Relaxed surfaces of CaNaSb3O9 (R-3)

Miller indices refer to the conventional cell with roughly a = 5.3 Å, c = 46.1 Å. A slab's termination, or an adsorbate's site, needn't be the most stable one. Unless it was free, the lattice is the bulk crystal's, which may come from another functional.

A (0001) slab (4 Ca, 4 Na, 36 O and 12 Sb atoms), relaxed in r2SCAN with the first 30 atoms held:
56
Lattice="5.2759 0 0 -2.6379 4.569 0 0 0 44.8667" pbc="T T F"
Sb 0 3.046 14.743
Sb 2.638 1.523 14.75
O 0.971 1.686 15.835
O -1.663 2.885 15.835
O 0.692 4.567 15.835
Ca 0 0 17.251
O 1.928 0.02 18.681
O 4.294 1.66 18.681
O 1.691 2.889 18.681
Sb 0 3.046 19.715
Sb 2.638 1.523 19.818
O 0.988 1.771 20.892
O -1.598 2.827 20.892
O 0.61 4.539 20.892
Na 0 0 21.983
Na 0 3.046 22.883
O 1.598 0.219 23.975
O 4.287 1.275 23.975
O 2.028 3.076 23.975
Sb 2.638 1.523 25.049
Sb 0 0 25.151
O 3.585 0.157 26.186
O 0.982 1.386 26.186
O 3.348 3.026 26.186
Ca 0 3.046 27.615
O 1.663 0.161 29.032
O 4.305 1.36 29.032
O 1.946 3.048 29.032
Sb 0 0 30.124
Sb 2.638 1.523 30.116
Na 0 0 7.756
O 2.04 0 8.6
O -1.02 1.767 8.6
O 1.618 2.802 8.6
Sb 2.638 1.523 9.72
Sb 0 3.046 9.719
O 3.356 0 10.805
O 0.96 1.663 10.805
O -1.678 2.907 10.805
Ca 0 0 12.244
O 1.947 0.001 13.658
O 4.301 1.686 13.658
O 1.665 2.882 13.658
O 3.61 0.164 31.209
O 0.975 1.36 31.209
O 3.329 3.045 31.209
Ca 0 3.046 32.623
O 1.678 0.139 34.061
O 4.316 1.384 34.061
O 1.92 3.046 34.061
Sb 0 0 35.148
Sb 2.638 1.523 35.146
O 3.658 0.244 36.266
O 1.02 1.279 36.266
O 3.236 3.046 36.266
Na 0 3.046 37.111
